Relaxed structures: K(110) on Si-ended La2SiO5(010) (X1 oxyorthosilicate structure)

The metal film is strained to fit the substrate, and the learned potential PET-MAD placed it. DFT then relaxed the substrate's upper half and the film's two nearest planes, with the rest of the film rigid.

The strained film alone (24 K atoms), relaxed in r2SCAN+rVV10:
24
Lattice="-2.9526 8.806 0 -14.0626 0 0 0 0 38.6268" pbc="T T F"
K -13.742 3.875 21.51
K -10.062 6.786 21.528
K -3.37 0.908 21.569
K -9.31 2.015 21.728
K -5.579 4.913 21.721
K -16.009 7.89 21.759
K -6.415 1.146 25.227
K -2.706 4.1 25.234
K -13.075 7.04 25.226
K -12.005 2.419 25.383
K -8.261 5.339 25.395
K -4.576 8.281 25.439
K -3.999 0.514 29.053
K -9.179 1.982 29.053
K -14.359 3.45 29.053
K -5.476 4.917 29.053
K -10.655 6.385 29.053
K -15.835 7.853 29.053
K -6.589 1.248 32.801
K -11.769 2.716 32.801
K -2.886 4.183 32.801
K -8.065 5.651 32.801
K -13.245 7.119 32.801
K -4.362 8.586 32.801

The substrate's slab alone (32 La, 80 O and 16 Si atoms), relaxed in r2SCAN+rVV10:
128
Lattice="-2.9526 8.806 0 -14.0626 0 0 0 0 38.6268" pbc="T T F"
O -13.919 1.628 5.527
O -6.888 1.628 5.527
O -11.511 3.244 5.532
O -4.48 3.244 5.532
La -13.832 4.058 5.5
La -6.801 4.058 5.5
O -15.733 5.213 5.526
O -8.702 5.213 5.526
La -11.709 1.111 5.811
La -4.678 1.111 5.811
O -12.868 8.275 6.487
O -5.837 8.275 6.487
La -10.128 4.529 7.015
La -3.097 4.529 7.015
O -12.559 5.578 7.095
O -5.528 5.578 7.095
La -8.105 1.136 7.429
La -1.074 1.136 7.429
O -14.883 3.433 7.473
O -7.852 3.433 7.473
Si -12.607 7.134 7.601
Si -5.576 7.134 7.601
O -10.312 1.999 7.805
O -3.28 1.999 7.805
O -12.678 1.006 8.055
O -5.646 1.006 8.055
O -11.203 7.541 8.376
O -4.171 7.541 8.376
O -13.745 7.122 8.813
O -6.714 7.122 8.813
Si -11.496 1.809 8.922
Si -4.465 1.809 8.922
La -13.957 4.657 9.191
La -6.926 4.657 9.191
O -9.189 5.478 9.228
O -2.157 5.478 9.228
O -11.879 3.332 9.354
O -4.848 3.332 9.354
La -16.01 7.829 9.542
La -8.979 7.829 9.542
O -7.747 0.836 10.131
O -0.716 0.836 10.131
O -11.19 0.88 10.206
O -4.158 0.88 10.206
La -12.507 7.848 10.911
La -5.475 7.848 10.911
O -15.148 3.371 11.02
O -8.116 3.371 11.02
La -10.441 4.504 10.999
La -3.409 4.504 10.999
O -12.673 5.478 11.103
O -5.642 5.478 11.103
Si -7.934 1.794 11.424
Si -0.902 1.794 11.424
O -10.307 7.014 11.508
O -3.276 7.014 11.508
O -14.865 7.628 11.762
O -7.834 7.628 11.762
O -9.19 1.211 12.289
O -2.159 1.211 12.289
O -13.736 1.808 12.521
O -6.705 1.808 12.521
Si -16.12 7.032 12.609
Si -9.089 7.032 12.609
O -11.325 3.406 12.946
O -4.294 3.406 12.946
La -13.592 4.35 12.977
La -6.56 4.35 12.977
O -8.899 5.467 13.022
O -1.868 5.467 13.022
La -11.502 1.004 13.057
La -4.471 1.004 13.057
O -12.969 7.897 13.859
O -5.938 7.897 13.859
O -16.408 7.958 13.886
O -9.377 7.958 13.886
La -7.972 1.168 14.704
La -0.941 1.168 14.704
O -14.831 3.549 14.775
O -7.8 3.549 14.775
La -10.09 4.194 14.817
La -3.059 4.194 14.817
O -12.226 5.489 14.814
O -5.195 5.489 14.814
O -12.635 1.228 15.206
O -5.604 1.228 15.206
Si -12.593 7.05 15.171
Si -5.561 7.05 15.171
O -10.194 1.726 15.393
O -3.163 1.726 15.393
O -11.421 7.838 16.021
O -4.39 7.838 16.021
Si -11.556 1.7 16.306
Si -4.524 1.7 16.306
O -13.786 6.893 16.305
O -6.755 6.893 16.305
La -16.053 7.525 16.282
La -9.022 7.525 16.282
O -9.209 5.231 16.797
O -2.178 5.231 16.797
O -11.602 3.217 16.881
O -4.571 3.217 16.881
La -13.79 4.441 16.916
La -6.758 4.441 16.916
O -14.407 1.969 17.069
O -7.376 1.969 17.069
O -11.684 0.584 17.51
O -4.653 0.584 17.51
O -12.027 5.598 18.44
O -4.996 5.598 18.44
La -12.404 7.945 18.451
La -5.373 7.945 18.451
O -16.735 8.009 18.465
O -9.704 8.009 18.465
La -10.287 4.278 18.615
La -3.255 4.278 18.615
Si -14.707 2.101 18.666
Si -7.676 2.101 18.666
O -14.897 3.717 18.906
O -7.866 3.717 18.906
Si -12.58 0.193 18.97
Si -5.549 0.193 18.97
O -9.034 1.358 19.085
O -2.002 1.358 19.085
O -13.311 1.575 19.453
O -6.28 1.575 19.453
O -14.359 8.274 19.746
O -7.328 8.274 19.746

The strained film alone (24 K atoms), relaxed in r2SCAN+rVV10:
24
Lattice="-2.9526 8.806 0 -14.0626 0 0 0 0 38.6268" pbc="T T F"
K -3.436 0.926 21.904
K -8.615 2.393 21.904
K -13.795 3.861 21.904
K -4.912 5.329 21.904
K -10.092 6.796 21.904
K -15.271 8.264 21.904
K -0.846 0.192 25.653
K -6.026 1.659 25.653
K -11.205 3.127 25.653
K -2.322 4.595 25.653
K -7.502 6.062 25.653
K -12.682 7.53 25.653
K -3.436 0.926 29.402
K -8.615 2.393 29.402
K -13.795 3.861 29.402
K -4.912 5.329 29.402
K -10.092 6.796 29.402
K -15.271 8.264 29.402
K -0.846 0.192 33.15
K -6.026 1.659 33.15
K -11.205 3.127 33.15
K -2.322 4.595 33.15
K -7.502 6.062 33.15
K -12.682 7.53 33.15
